Relaxed structures from a DFT study of the reaction O-H* + GaEt3 → O-GaEt2* + C2H6 (first ligand exchange) on hydroxylated rutile SnO2(110), with 4.7 terminal OH and 4.7 bridging OH per nm²

They can include metastable forms and reference structures, such as a clean host or a free molecule. Learned potentials proposed many of the starting structures, and made any amorphous part.

A slab (C6GaH39O108Sn48), relaxed in r2SCAN+rVV10 with the first 90 atoms held:
202
Lattice="11.7086 0 0 4.0184 10.9974 0 0 0 32.5" pbc="T T F"
H 0.828 0.143 6.004
H 3.453 1.976 6.006
H 6.062 3.806 6
H 8.692 5.643 6.003
H 11.317 7.475 6.007
H 13.927 9.304 6.001
O 2.922 1.295 6.444
O 5.537 3.125 6.444
O 8.164 4.962 6.444
O 10.786 6.794 6.445
O 13.402 8.622 6.445
O 4.319 10.459 6.444
H 6.565 1.755 6.693
H 9.187 3.588 6.692
H 11.807 5.422 6.694
H 2.718 7.256 6.695
H 5.341 9.089 6.694
H 7.963 10.921 6.693
O 7.095 1.01 7.107
O 9.716 2.843 7.107
O 12.337 4.676 7.109
O 3.249 6.51 7.108
O 5.871 8.343 7.108
O 8.492 10.176 7.108
O 9.669 0.12 8.24
O 12.29 1.953 8.241
O 3.202 3.786 8.242
O 5.824 5.619 8.24
O 8.445 7.452 8.241
O 11.066 9.284 8.242
Sn 2.659 1.777 8.392
Sn 5.279 3.61 8.392
Sn 7.901 5.443 8.391
Sn 10.522 7.275 8.392
Sn 13.143 9.109 8.392
Sn 4.056 10.942 8.392
Sn 8.5 1.793 8.464
Sn 11.122 3.626 8.466
Sn 2.034 5.459 8.466
Sn 4.655 7.292 8.465
Sn 7.277 9.125 8.466
Sn 9.898 10.958 8.466
O 4.719 1.633 8.638
O 7.339 3.466 8.635
O 9.961 5.299 8.638
O 12.582 7.132 8.639
O 3.494 8.965 8.635
O 6.116 10.798 8.637
O 7.262 0.776 9.745
O 9.883 2.609 9.745
O 12.504 4.442 9.746
O 3.417 6.274 9.745
O 6.038 8.107 9.745
O 8.659 9.94 9.746
O 11.658 0.071 10.449
O 2.571 1.904 10.45
O 5.192 3.738 10.449
O 7.813 5.571 10.449
O 10.434 7.403 10.45
O 13.055 9.236 10.45
Sn 1.314 0.911 11.747
O 5.114 1.058 11.712
Sn 3.936 2.744 11.747
O 7.735 2.891 11.712
Sn 6.556 4.577 11.747
O 10.356 4.724 11.713
Sn 9.178 6.41 11.747
O 12.977 6.557 11.713
Sn 11.799 8.243 11.747
O 3.89 8.39 11.713
Sn 14.42 10.076 11.748
O 6.511 10.223 11.714
Sn 7.173 0.905 11.802
Sn 9.794 2.737 11.802
Sn 12.415 4.57 11.802
Sn 3.328 6.403 11.802
Sn 5.949 8.236 11.802
Sn 8.57 10.069 11.803
O 9.226 0.759 11.857
O 11.847 2.592 11.857
O 2.76 4.425 11.858
O 5.381 6.258 11.858
O 8.002 8.091 11.858
O 10.623 9.924 11.857
O 2.657 1.782 13.054
O 5.278 3.615 13.054
O 7.899 5.448 13.054
O 10.52 7.281 13.055
O 13.141 9.114 13.055
O 4.054 10.947 13.054
O 7.123 0.973 13.849
O 9.745 2.808 13.848
O 12.363 4.639 13.848
O 3.278 6.475 13.846
O 5.899 8.309 13.848
O 8.522 10.141 13.85
O 12.264 1.997 15.047
O 3.174 3.83 15.047
O 5.797 5.666 15.046
O 8.417 7.496 15.043
Sn 11.696 0.02 15.102
O 9.644 0.164 15.051
Sn 2.608 1.851 15.101
Sn 5.228 3.686 15.098
Sn 7.851 5.518 15.101
Sn 13.706 5.51 15.149
Sn 10.47 7.35 15.101
Sn 13.091 9.184 15.098
O 11.036 9.329 15.05
Sn 5.843 0.013 15.161
O 4.666 1.699 15.186
Sn 8.466 1.846 15.153
O 7.288 3.533 15.19
Sn 11.087 3.678 15.159
O 9.909 5.364 15.189
O 12.528 7.197 15.19
Sn 4.623 7.347 15.153
O 3.443 9.031 15.191
Sn 7.243 9.177 15.152
O 6.064 10.862 15.196
O 3.361 6.354 16.443
O 7.214 0.849 16.45
O 9.834 2.68 16.452
O 12.454 4.519 16.456
O 5.986 8.193 16.457
O 8.593 10.017 16.461
O 5.14 3.811 17.15
O 11.622 0.139 17.165
O 2.522 1.965 17.161
O 7.764 5.652 17.157
O 10.379 7.475 17.158
O 13.009 9.301 17.153
O 5.063 1.123 18.231
O 7.689 2.952 18.255
O 10.305 4.783 18.259
O 12.934 6.62 18.277
O 3.845 8.456 18.268
Sn 3.907 2.793 18.433
Sn 6.528 4.619 18.43
Sn 9.147 6.455 18.444
Sn 11.766 8.29 18.434
Sn 14.383 10.125 18.427
O 6.453 10.27 18.365
Sn 1.284 0.964 18.45
Sn 7.121 0.978 18.508
Sn 9.745 2.808 18.511
Sn 12.364 4.642 18.517
Sn 3.278 6.47 18.49
Sn 5.903 8.289 18.515
Sn 8.527 10.147 18.52
O 5.351 6.286 18.623
O 10.603 9.962 18.643
O 9.199 0.8 18.654
O 11.823 2.633 18.66
O 2.736 4.469 18.663
O 7.974 8.137 18.685
O 2.688 1.758 19.798
O 5.313 3.571 19.785
O 7.923 5.41 19.791
O 10.562 7.236 19.789
O 13.167 9.085 19.792
O 4.052 10.938 19.804
H 3.223 1.032 20.235
H 5.846 2.826 20.203
H 8.449 4.67 20.22
H 11.089 6.489 20.211
H 13.69 8.35 20.22
H 4.539 10.235 20.293
O 6.843 1.458 20.448
O 3.087 7.009 20.438
O 8.376 10.731 20.449
O 9.49 3.297 20.457
O 12.086 5.119 20.459
O 5.487 8.536 20.514
H 4.723 7.943 20.686
H 6.254 0.799 20.849
H 8.989 2.611 20.92
H 11.544 4.442 20.891
H 2.737 6.304 20.998
H 8.122 10.024 21.06
H 8.572 8.131 21.195
H 5.316 5.763 21.552
H 2.069 0.118 21.996
C 8.251 8.048 22.238
H 8.283 6.972 22.441
Ga 6.34 8.59 22.478
H 15.425 10.249 22.505
C 5.41 5.782 22.641
H 6.423 5.441 22.871
C 5.866 10.484 22.866
H 4.721 5.026 23.035
H 4.104 7.47 23.046
H 10.264 8.429 23.024
H 9.24 9.86 22.98
C 5.146 7.175 23.213
C 9.235 8.779 23.155
C 4.397 10.646 23.266
H 11.806 0.695 23.427
H 6.513 10.867 23.663
H 8.98 8.638 24.209
H 4.177 10.102 24.187
H 5.275 7.167 24.301

A slab (C6GaH39O108Sn48), relaxed in r2SCAN+rVV10 with the first 90 atoms held:
202
Lattice="11.7086 0 0 4.0184 10.9974 0 0 0 32.5" pbc="T T F"
H 0.828 0.143 6.004
H 3.453 1.976 6.006
H 6.062 3.806 6
H 8.692 5.643 6.003
H 11.317 7.475 6.007
H 13.927 9.304 6.001
O 2.922 1.295 6.444
O 5.537 3.125 6.444
O 8.164 4.962 6.444
O 10.786 6.794 6.445
O 13.402 8.622 6.445
O 4.319 10.459 6.444
H 6.565 1.755 6.693
H 9.187 3.588 6.692
H 11.807 5.422 6.694
H 2.718 7.256 6.695
H 5.341 9.089 6.694
H 7.963 10.921 6.693
O 7.095 1.01 7.107
O 9.716 2.843 7.107
O 12.337 4.676 7.109
O 3.249 6.51 7.108
O 5.871 8.343 7.108
O 8.492 10.176 7.108
O 9.669 0.12 8.24
O 12.29 1.953 8.241
O 3.202 3.786 8.242
O 5.824 5.619 8.24
O 8.445 7.452 8.241
O 11.066 9.284 8.242
Sn 2.659 1.777 8.392
Sn 5.279 3.61 8.392
Sn 7.901 5.443 8.391
Sn 10.522 7.275 8.392
Sn 13.143 9.109 8.392
Sn 4.056 10.942 8.392
Sn 8.5 1.793 8.464
Sn 11.122 3.626 8.466
Sn 2.034 5.459 8.466
Sn 4.655 7.292 8.465
Sn 7.277 9.125 8.466
Sn 9.898 10.958 8.466
O 4.719 1.633 8.638
O 7.339 3.466 8.635
O 9.961 5.299 8.638
O 12.582 7.132 8.639
O 3.494 8.965 8.635
O 6.116 10.798 8.637
O 7.262 0.776 9.745
O 9.883 2.609 9.745
O 12.504 4.442 9.746
O 3.417 6.274 9.745
O 6.038 8.107 9.745
O 8.659 9.94 9.746
O 11.658 0.071 10.449
O 2.571 1.904 10.45
O 5.192 3.738 10.449
O 7.813 5.571 10.449
O 10.434 7.403 10.45
O 13.055 9.236 10.45
Sn 1.314 0.911 11.747
O 5.114 1.058 11.712
Sn 3.936 2.744 11.747
O 7.735 2.891 11.712
Sn 6.556 4.577 11.747
O 10.356 4.724 11.713
Sn 9.178 6.41 11.747
O 12.977 6.557 11.713
Sn 11.799 8.243 11.747
O 3.89 8.39 11.713
Sn 14.42 10.076 11.748
O 6.511 10.223 11.714
Sn 7.173 0.905 11.802
Sn 9.794 2.737 11.802
Sn 12.415 4.57 11.802
Sn 3.328 6.403 11.802
Sn 5.949 8.236 11.802
Sn 8.57 10.069 11.803
O 9.226 0.759 11.857
O 11.847 2.592 11.857
O 2.76 4.425 11.858
O 5.381 6.258 11.858
O 8.002 8.091 11.858
O 10.623 9.924 11.857
O 2.657 1.782 13.054
O 5.278 3.615 13.054
O 7.899 5.448 13.054
O 10.52 7.281 13.055
O 13.141 9.114 13.055
O 4.054 10.947 13.054
O 7.122 0.973 13.849
O 9.746 2.809 13.848
O 12.364 4.64 13.849
O 3.279 6.476 13.848
O 5.898 8.309 13.85
O 8.52 10.14 13.851
O 12.263 1.997 15.047
O 3.173 3.83 15.047
O 5.797 5.667 15.045
O 8.417 7.496 15.044
Sn 11.696 0.02 15.102
O 9.644 0.164 15.051
Sn 2.607 1.851 15.099
Sn 5.228 3.687 15.095
Sn 7.851 5.518 15.1
Sn 13.706 5.511 15.149
Sn 10.47 7.351 15.1
Sn 13.091 9.184 15.098
O 11.036 9.329 15.051
Sn 5.841 0.013 15.161
O 4.665 1.699 15.186
Sn 8.467 1.846 15.152
O 7.288 3.533 15.19
Sn 11.088 3.679 15.159
O 9.909 5.364 15.191
O 12.528 7.197 15.191
Sn 4.624 7.348 15.157
O 3.443 9.031 15.194
Sn 7.241 9.175 15.155
O 6.063 10.862 15.198
O 7.216 0.847 16.448
O 3.359 6.357 16.446
O 9.835 2.679 16.452
O 12.455 4.519 16.457
O 5.985 8.194 16.465
O 8.593 10.015 16.462
O 5.14 3.817 17.144
O 11.62 0.14 17.168
O 2.517 1.964 17.157
O 7.763 5.654 17.157
O 10.378 7.477 17.158
O 13.009 9.3 17.155
O 5.063 1.121 18.219
O 7.69 2.953 18.251
O 10.306 4.783 18.259
O 12.932 6.621 18.279
O 3.848 8.458 18.28
Sn 3.907 2.793 18.421
Sn 6.528 4.619 18.428
Sn 9.148 6.455 18.441
Sn 11.764 8.29 18.436
Sn 14.381 10.126 18.43
O 6.451 10.269 18.37
Sn 1.283 0.964 18.451
Sn 7.12 0.978 18.503
Sn 9.744 2.809 18.51
Sn 12.365 4.642 18.518
Sn 3.276 6.471 18.491
Sn 5.904 8.289 18.531
Sn 8.527 10.148 18.519
O 5.35 6.286 18.626
O 10.602 9.963 18.645
O 9.198 0.801 18.657
O 11.822 2.632 18.665
O 2.736 4.47 18.662
O 7.974 8.138 18.695
O 2.692 1.765 19.788
O 5.316 3.556 19.768
O 7.926 5.41 19.789
O 10.557 7.236 19.791
O 13.163 9.086 19.793
O 4.053 10.932 19.811
H 3.226 1.041 20.232
H 5.85 2.812 20.189
H 8.453 4.668 20.214
H 11.085 6.488 20.212
H 13.687 8.349 20.219
H 4.541 10.223 20.292
O 6.839 1.459 20.444
O 3.078 7.017 20.44
O 8.374 10.751 20.442
O 9.482 3.302 20.456
O 12.086 5.123 20.46
O 5.494 8.536 20.541
H 4.706 7.968 20.691
H 6.237 0.805 20.836
H 8.975 2.618 20.916
H 11.547 4.447 20.897
H 2.728 6.312 20.999
H 8.166 10.046 21.071
H 8.506 8.123 21.216
H 5.225 5.636 21.271
H 1.827 0.554 21.833
C 5.439 5.47 22.328
C 8.272 8.178 22.284
H 6.462 5.089 22.383
H 8.455 6.02 22.525
Ga 6.303 8.352 22.559
H 4.778 4.662 22.663
H 8.79 9.065 22.674
H 9.954 6.89 22.848
C 2.048 0.361 22.886
H 3.134 0.42 23.002
C 8.865 6.935 22.958
C 5.268 6.751 23.138
H 4.213 7.047 23.162
H 4.431 9.969 23.16
C 5.513 10.011 23.331
H 1.62 1.2 23.445
H 8.647 6.907 24.029
H 5.543 6.578 24.185
H 5.636 9.895 24.416

A slab (C6GaH39O108Sn48), relaxed in r2SCAN+rVV10 with the first 90 atoms held:
202
Lattice="11.7086 0 0 4.0184 10.9974 0 0 0 32.5" pbc="T T F"
H 0.828 0.143 6.004
H 3.453 1.976 6.006
H 6.062 3.806 6
H 8.692 5.643 6.003
H 11.317 7.475 6.007
H 13.927 9.304 6.001
O 2.922 1.295 6.444
O 5.537 3.125 6.444
O 8.164 4.962 6.444
O 10.786 6.794 6.445
O 13.402 8.622 6.445
O 4.319 10.459 6.444
H 6.565 1.755 6.693
H 9.187 3.588 6.692
H 11.807 5.422 6.694
H 2.718 7.256 6.695
H 5.341 9.089 6.694
H 7.963 10.921 6.693
O 7.095 1.01 7.107
O 9.716 2.843 7.107
O 12.337 4.676 7.109
O 3.249 6.51 7.108
O 5.871 8.343 7.108
O 8.492 10.176 7.108
O 9.669 0.12 8.24
O 12.29 1.953 8.241
O 3.202 3.786 8.242
O 5.824 5.619 8.24
O 8.445 7.452 8.241
O 11.066 9.284 8.242
Sn 2.659 1.777 8.392
Sn 5.279 3.61 8.392
Sn 7.901 5.443 8.391
Sn 10.522 7.275 8.392
Sn 13.143 9.109 8.392
Sn 4.056 10.942 8.392
Sn 8.5 1.793 8.464
Sn 11.122 3.626 8.466
Sn 2.034 5.459 8.466
Sn 4.655 7.292 8.465
Sn 7.277 9.125 8.466
Sn 9.898 10.958 8.466
O 4.719 1.633 8.638
O 7.339 3.466 8.635
O 9.961 5.299 8.638
O 12.582 7.132 8.639
O 3.494 8.965 8.635
O 6.116 10.798 8.637
O 7.262 0.776 9.745
O 9.883 2.609 9.745
O 12.504 4.442 9.746
O 3.417 6.274 9.745
O 6.038 8.107 9.745
O 8.659 9.94 9.746
O 11.658 0.071 10.449
O 2.571 1.904 10.45
O 5.192 3.738 10.449
O 7.813 5.571 10.449
O 10.434 7.403 10.45
O 13.055 9.236 10.45
Sn 1.314 0.911 11.747
O 5.114 1.058 11.712
Sn 3.936 2.744 11.747
O 7.735 2.891 11.712
Sn 6.556 4.577 11.747
O 10.356 4.724 11.713
Sn 9.178 6.41 11.747
O 12.977 6.557 11.713
Sn 11.799 8.243 11.747
O 3.89 8.39 11.713
Sn 14.42 10.076 11.748
O 6.511 10.223 11.714
Sn 7.173 0.905 11.802
Sn 9.794 2.737 11.802
Sn 12.415 4.57 11.802
Sn 3.328 6.403 11.802
Sn 5.949 8.236 11.802
Sn 8.57 10.069 11.803
O 9.226 0.759 11.857
O 11.847 2.592 11.857
O 2.76 4.425 11.858
O 5.381 6.258 11.858
O 8.002 8.091 11.858
O 10.623 9.924 11.857
O 2.657 1.782 13.054
O 5.278 3.615 13.054
O 7.899 5.448 13.054
O 10.52 7.281 13.055
O 13.141 9.114 13.055
O 4.054 10.947 13.054
O 7.123 0.973 13.849
O 9.745 2.808 13.848
O 12.363 4.639 13.848
O 3.278 6.475 13.846
O 5.899 8.309 13.848
O 8.522 10.14 13.85
O 12.264 1.997 15.048
O 3.174 3.829 15.047
O 5.797 5.665 15.046
O 8.418 7.496 15.043
O 11.037 9.329 15.05
Sn 11.696 0.019 15.102
O 9.644 0.163 15.051
Sn 2.608 1.851 15.101
Sn 5.228 3.685 15.098
Sn 7.851 5.518 15.1
Sn 13.706 5.51 15.149
Sn 10.47 7.35 15.1
Sn 13.091 9.184 15.098
Sn 5.843 0.013 15.162
O 4.666 1.698 15.186
Sn 8.466 1.845 15.153
O 7.288 3.532 15.191
Sn 11.087 3.678 15.159
O 9.909 5.364 15.189
O 12.529 7.197 15.189
Sn 4.623 7.346 15.152
O 3.443 9.031 15.191
Sn 7.244 9.177 15.153
O 6.064 10.862 15.197
O 3.36 6.354 16.442
O 7.214 0.849 16.451
O 9.834 2.679 16.452
O 12.455 4.519 16.456
O 5.987 8.192 16.456
O 8.594 10.018 16.462
O 11.621 0.14 17.165
O 2.523 1.966 17.162
O 5.139 3.808 17.151
O 7.764 5.651 17.155
O 10.381 7.476 17.156
O 13.008 9.302 17.154
O 5.062 1.123 18.234
O 7.689 2.952 18.256
O 10.305 4.782 18.255
O 12.935 6.62 18.277
O 3.846 8.457 18.268
Sn 1.284 0.964 18.449
Sn 3.906 2.793 18.437
Sn 6.527 4.619 18.428
Sn 9.149 6.455 18.439
Sn 11.766 8.289 18.435
Sn 14.384 10.125 18.428
O 6.454 10.27 18.358
Sn 7.121 0.978 18.508
Sn 9.745 2.808 18.511
Sn 12.364 4.642 18.518
Sn 3.279 6.469 18.488
Sn 5.905 8.288 18.514
Sn 8.526 10.147 18.523
O 5.351 6.284 18.617
O 10.602 9.962 18.647
O 9.2 0.8 18.656
O 11.823 2.633 18.659
O 2.735 4.468 18.665
O 7.976 8.137 18.682
O 2.686 1.755 19.801
O 5.312 3.576 19.79
O 7.922 5.413 19.789
O 10.562 7.232 19.786
O 13.167 9.086 19.793
O 4.058 10.936 19.804
H 3.217 1.024 20.237
H 5.847 2.829 20.203
H 8.45 4.673 20.216
H 11.091 6.483 20.207
H 13.691 8.351 20.221
H 4.545 10.232 20.293
O 6.842 1.461 20.448
O 3.095 7.009 20.435
O 9.49 3.305 20.455
O 12.08 5.122 20.459
O 5.502 8.527 20.513
O 8.361 10.733 20.452
H 4.725 7.945 20.667
H 6.249 0.805 20.847
H 8.993 2.62 20.923
H 11.532 4.449 20.89
H 2.748 6.31 21.004
H 8.158 10.019 21.072
H 8.555 8.066 21.158
H 5.354 6.036 22.018
C 8.332 8.089 22.23
H 6.091 10.839 22.323
H 8.38 5.922 22.445
H 3.656 9.912 22.351
Ga 6.359 8.318 22.498
H 8.875 8.948 22.647
H 9.951 6.687 22.697
C 5.423 6.617 22.947
C 8.874 6.804 22.86
H 3.353 7.327 23.041
C 5.722 10.116 23.065
C 4.207 10.262 23.23
H 11.593 0.302 23.401
H 6.101 6.042 23.587
C 4.052 6.715 23.617
H 3.589 5.732 23.76
H 8.709 6.782 23.94
H 6.226 10.391 23.999
H 3.843 9.673 24.073
H 4.125 7.179 24.603

A slab (C6GaH39O108Sn48), relaxed in r2SCAN+rVV10 with the first 90 atoms held:
202
Lattice="11.7086 0 0 4.0184 10.9974 0 0 0 32.5" pbc="T T F"
H 0.828 0.143 6.003
H 3.453 1.976 6.006
H 6.062 3.806 6
H 8.692 5.643 6.003
H 11.317 7.475 6.007
H 13.927 9.304 6.001
O 2.922 1.295 6.444
O 5.537 3.125 6.444
O 8.164 4.962 6.444
O 10.786 6.794 6.445
O 13.402 8.622 6.445
O 4.319 10.459 6.444
H 6.565 1.755 6.693
H 9.187 3.588 6.692
H 11.807 5.422 6.694
H 2.718 7.256 6.695
H 5.341 9.089 6.694
H 7.963 10.921 6.693
O 7.095 1.01 7.107
O 9.716 2.843 7.107
O 12.337 4.676 7.109
O 3.249 6.51 7.108
O 5.871 8.343 7.108
O 8.492 10.176 7.108
O 9.669 0.12 8.24
O 12.29 1.953 8.241
O 3.202 3.786 8.242
O 5.824 5.618 8.24
O 8.445 7.452 8.241
O 11.066 9.284 8.242
Sn 2.659 1.777 8.392
Sn 5.279 3.61 8.392
Sn 7.901 5.443 8.391
Sn 10.522 7.275 8.392
Sn 13.143 9.109 8.392
Sn 4.056 10.942 8.392
Sn 8.5 1.793 8.464
Sn 11.122 3.626 8.466
Sn 2.034 5.459 8.466
Sn 4.655 7.292 8.465
Sn 7.277 9.125 8.466
Sn 9.898 10.958 8.466
O 4.719 1.633 8.638
O 7.339 3.466 8.635
O 9.961 5.299 8.638
O 12.582 7.132 8.638
O 3.494 8.965 8.635
O 6.116 10.798 8.637
O 7.262 0.776 9.745
O 9.883 2.609 9.745
O 12.504 4.442 9.746
O 3.417 6.274 9.746
O 6.038 8.107 9.745
O 8.659 9.94 9.746
O 11.658 0.071 10.449
O 5.192 3.738 10.449
O 7.813 5.57 10.449
O 2.571 1.904 10.45
O 10.434 7.403 10.45
O 13.056 9.236 10.45
Sn 1.314 0.911 11.747
O 5.114 1.058 11.712
Sn 3.936 2.744 11.747
O 7.735 2.891 11.712
Sn 6.556 4.577 11.747
O 10.356 4.724 11.713
Sn 9.178 6.41 11.747
O 12.977 6.557 11.713
Sn 11.799 8.243 11.747
O 3.89 8.39 11.713
Sn 14.42 10.076 11.748
O 6.511 10.223 11.714
Sn 7.173 0.904 11.802
Sn 9.794 2.737 11.802
Sn 12.415 4.57 11.802
Sn 3.328 6.403 11.802
Sn 5.949 8.236 11.802
Sn 8.57 10.069 11.802
O 9.226 0.759 11.857
O 11.847 2.592 11.857
O 2.76 4.425 11.858
O 5.381 6.258 11.858
O 8.002 8.091 11.858
O 10.623 9.924 11.857
O 2.657 1.782 13.054
O 5.278 3.615 13.054
O 7.899 5.448 13.054
O 10.52 7.28 13.054
O 13.141 9.114 13.054
O 4.054 10.947 13.054
O 7.125 0.976 13.85
O 9.744 2.806 13.849
O 12.367 4.641 13.848
O 3.276 6.472 13.848
O 5.9 8.308 13.846
O 8.52 10.142 13.848
O 9.64 0.164 15.049
O 3.177 3.83 15.047
O 5.795 5.662 15.046
O 8.419 7.499 15.045
O 11.039 9.329 15.042
Sn 11.694 0.019 15.098
Sn 2.609 1.852 15.101
O 12.266 1.996 15.05
Sn 5.229 3.684 15.101
Sn 7.85 5.518 15.098
Sn 4.619 7.343 15.149
Sn 10.472 7.351 15.1
Sn 13.091 9.183 15.1
Sn 5.847 0.012 15.152
O 4.667 1.697 15.195
Sn 8.464 1.846 15.161
O 7.287 3.531 15.185
Sn 11.088 3.678 15.153
O 9.909 5.365 15.19
Sn 13.709 5.511 15.159
O 12.53 7.196 15.188
O 3.441 9.03 15.189
Sn 7.244 9.179 15.152
O 6.065 10.863 15.19
O 9.836 2.681 16.45
O 5.982 8.186 16.442
O 7.196 0.852 16.461
O 12.456 4.512 16.452
O 3.367 6.352 16.455
O 8.608 10.025 16.456
O 7.761 5.643 17.149
O 11.612 0.136 17.153
O 2.535 1.972 17.164
O 5.144 3.797 17.16
O 10.386 7.485 17.157
O 13.001 9.307 17.157
O 7.684 2.955 18.23
O 10.311 4.784 18.254
O 12.926 6.615 18.259
O 3.847 8.452 18.275
O 6.467 10.288 18.267
Sn 1.278 0.96 18.427
O 5.056 1.104 18.364
Sn 3.906 2.797 18.45
Sn 6.529 4.625 18.433
Sn 9.15 6.451 18.429
Sn 11.769 8.288 18.444
Sn 14.387 10.122 18.434
Sn 7.13 0.982 18.52
Sn 9.743 2.81 18.507
Sn 12.366 4.64 18.511
Sn 3.277 6.474 18.516
Sn 5.899 8.302 18.489
Sn 8.525 10.121 18.514
O 9.206 0.797 18.643
O 7.973 8.118 18.622
O 11.821 2.632 18.653
O 2.736 4.465 18.659
O 5.357 6.301 18.663
O 10.596 9.97 18.686
O 2.656 1.773 19.803
O 5.31 3.59 19.797
O 7.935 5.404 19.784
O 10.545 7.242 19.791
O 13.185 9.068 19.788
O 4.08 10.917 19.791
H 5.846 2.863 20.233
H 8.468 4.659 20.203
H 11.07 6.502 20.219
H 13.712 8.32 20.21
H 4.604 10.182 20.219
H 3.142 1.071 20.293
O 6.976 1.569 20.448
O 9.467 3.292 20.448
O 5.708 8.841 20.437
O 12.11 5.129 20.456
O 2.999 6.954 20.458
O 8.11 10.369 20.512
H 7.347 9.776 20.687
H 8.879 2.632 20.851
H 11.607 4.443 20.918
H 2.46 6.277 20.892
H 5.355 8.136 20.996
H 6.719 0.865 21.062
H 11.206 9.969 21.2
H 7.95 7.593 21.545
H 4.692 1.951 22.004
C 10.878 9.886 22.241
H 10.914 8.81 22.447
H 2.318 1.078 22.482
Ga 8.964 10.42 22.476
C 8.044 7.61 22.634
C 4.464 1.313 22.867
H 9.059 7.274 22.863
H 7.832 0.706 22.99
H 7.359 6.85 23.026
H 6.73 9.292 23.037
H 12.884 10.28 23.039
C 7.773 9.001 23.207
C 11.852 10.623 23.165
C 2.99 1.468 23.254
H 2.705 2.512 23.423
H 5.101 1.693 23.674
H 2.762 0.914 24.167
H 11.591 10.48 24.216
H 7.898 8.993 24.296
